Relaxed structures: I4/mcm TlInSe2(100) on R-3m NaTmS2(0001)

1 cell of TlInSe2(100) on 4 of NaTmS2(0001), with [001] along [1-100]; the film is strained by −1.7% and −3.5% in the plane and +2.4% along its normal. The learned potential PET-MAD placed the film on the substrate, for up to three pairs of terminations. DFT then relaxed up to 6 Å on each side of the interface, with the rest of the substrate held and the rest of the film rigid, and the same atoms of each slab alone.

The interface (12 In, 12 Na, 24 S, 24 Se, 12 Tl and 12 Tm atoms), relaxed in r2SCAN+rVV10:
96
Lattice="-5.844 -3.374 0 3.896 -6.7481 0 0 0 60.48" pbc="T T F"
Na -0.026 -6.763 7.884
Na -1.974 -3.389 7.884
S -1.95 -7.872 9.308
S -3.898 -4.498 9.308
S -0.004 -4.501 9.257
S -1.952 -1.127 9.257
Tm -0.022 -9.009 10.844
Tm -1.97 -5.635 10.844
Tm 1.961 -5.617 10.799
Tm 0.013 -2.243 10.799
S 3.878 -6.758 12.361
S 0.016 -6.737 12.355
S -1.932 -3.363 12.355
S 1.93 -3.384 12.361
Na -1.948 -7.873 14.141
Na -3.896 -4.499 14.141
Na 0 -4.499 14.141
Na -1.948 -1.125 14.141
S -1.948 -5.623 15.925
S 1.948 -5.623 15.925
S -3.896 -2.249 15.925
S 0 -2.249 15.925
Tm 0 -6.748 17.416
Tm -1.948 -3.374 17.416
Tm 1.948 -3.374 17.416
Tm 0 0 17.416
S -1.948 -7.873 18.906
S -3.896 -4.499 18.906
S 0 -4.499 18.906
S -1.948 -1.125 18.906
Na -1.948 -5.623 20.69
Na 1.948 -5.623 20.69
Na -3.896 -2.249 20.69
Na 0 -2.249 20.69
S -1.944 -10.112 22.483
S -0.022 -6.752 22.49
S -3.888 -6.737 22.482
S -1.962 -3.377 22.487
Tm -1.98 -7.881 24.004
Tm 1.958 -7.856 23.968
Tm -3.921 -4.507 23.993
Tm 0.015 -4.486 23.971
S -0.018 -9.003 25.463
S -1.951 -5.608 25.492
S 1.934 -5.62 25.453
S 0 -2.245 25.462
Na 0.008 -6.777 26.92
Na -1.953 -3.321 26.886
Se -2.41 -7.186 29.035
Se 1.779 -7.929 29.093
In 2.637 -5.861 30.392
Tl 0.727 -2.506 30.408
In -0.338 -7.552 30.561
Tl -2.231 -4.176 30.705
Se 0.512 -5.479 31.923
Se -5.002 -2.895 31.938
Se -3.039 -6.213 33.143
Se -1.471 -2.16 33.147
Tl -0.303 -7.558 34.601
Tl 2.618 -5.871 34.605
In -2.254 -4.186 34.593
In 0.666 -2.5 34.612
Se -4.393 -3.839 36.049
Se -0.116 -4.535 36.051
Se 1.833 -7.91 37.287
Se -2.442 -7.213 37.284
In -0.307 -7.561 38.742
In 2.616 -5.873 38.723
Tl -2.252 -4.184 38.735
Tl 0.671 -2.497 38.731
Se -1.091 -9.596 40.181
Se 0.477 -5.526 40.179
Se -3.037 -6.223 41.417
Se -1.468 -2.152 41.414
Tl -0.303 -7.558 42.861
Tl 2.618 -5.871 42.865
In -2.254 -4.186 42.853
In 0.666 -2.5 42.872
Se -0.116 -4.535 44.311
Se -4.393 -3.839 44.309
Se 1.833 -7.91 45.547
Se -2.442 -7.213 45.544
In -0.307 -7.561 47.002
In 2.616 -5.873 46.983
Tl -2.252 -4.184 46.995
Tl 0.671 -2.497 46.991
Se -1.088 -9.595 48.428
Se 0.477 -5.529 48.43
Se -3.032 -6.223 49.684
Se -1.478 -2.159 49.682
Tl -0.308 -7.557 51.009
Tl 2.62 -5.877 51.007
In -2.26 -4.188 51.165
In 0.663 -2.502 51.169
Se -0.101 -4.554 52.533
Se -4.415 -3.823 52.534

The strained slab of I4/mcm TlInSe2(100) alone (12 In, 24 Se and 12 Tl atoms), relaxed in r2SCAN+rVV10:
48
Lattice="-5.844 -3.374 0 3.896 -6.7481 0 0 0 38.4" pbc="T T F"
Se -2.497 -7.231 7.447
Se 1.791 -7.928 7.455
In -0.354 -7.49 8.846
In 2.643 -5.932 8.837
Tl -2.223 -3.964 9.006
Tl 0.872 -2.565 8.996
Se -1.059 -9.562 10.332
Se 0.502 -5.509 10.331
Se -3.046 -6.217 11.591
Se -1.487 -2.143 11.588
Tl -0.314 -7.549 13.02
Tl 2.607 -5.862 13.024
In -2.265 -4.177 13.012
In 0.656 -2.491 13.031
Se -0.127 -4.525 14.469
Se -4.404 -3.83 14.467
Se 1.822 -7.9 15.706
Se -2.453 -7.204 15.703
In 2.605 -5.864 17.142
Tl 0.66 -2.488 17.15
In -0.318 -7.552 17.161
Tl -2.263 -4.175 17.154
Se -1.102 -9.586 18.599
Se 0.467 -5.517 18.597
Se -3.048 -6.213 19.835
Se -1.479 -2.143 19.833
Tl -0.314 -7.549 21.28
Tl 2.607 -5.862 21.284
In -2.265 -4.177 21.272
In 0.656 -2.491 21.291
Se -0.127 -4.525 22.729
Se -4.404 -3.83 22.727
Se 1.822 -7.9 23.966
Se -2.453 -7.204 23.963
In -0.318 -7.552 25.421
In 2.605 -5.864 25.402
Tl -2.263 -4.175 25.414
Tl 0.66 -2.488 25.41
Se -1.099 -9.585 26.847
Se 0.466 -5.52 26.848
Se -3.043 -6.213 28.103
Se -1.489 -2.149 28.101
Tl -0.319 -7.548 29.428
Tl 2.609 -5.868 29.426
In -2.271 -4.178 29.584
In 0.652 -2.493 29.588
Se -0.112 -4.544 30.952
Se -4.426 -3.814 30.953
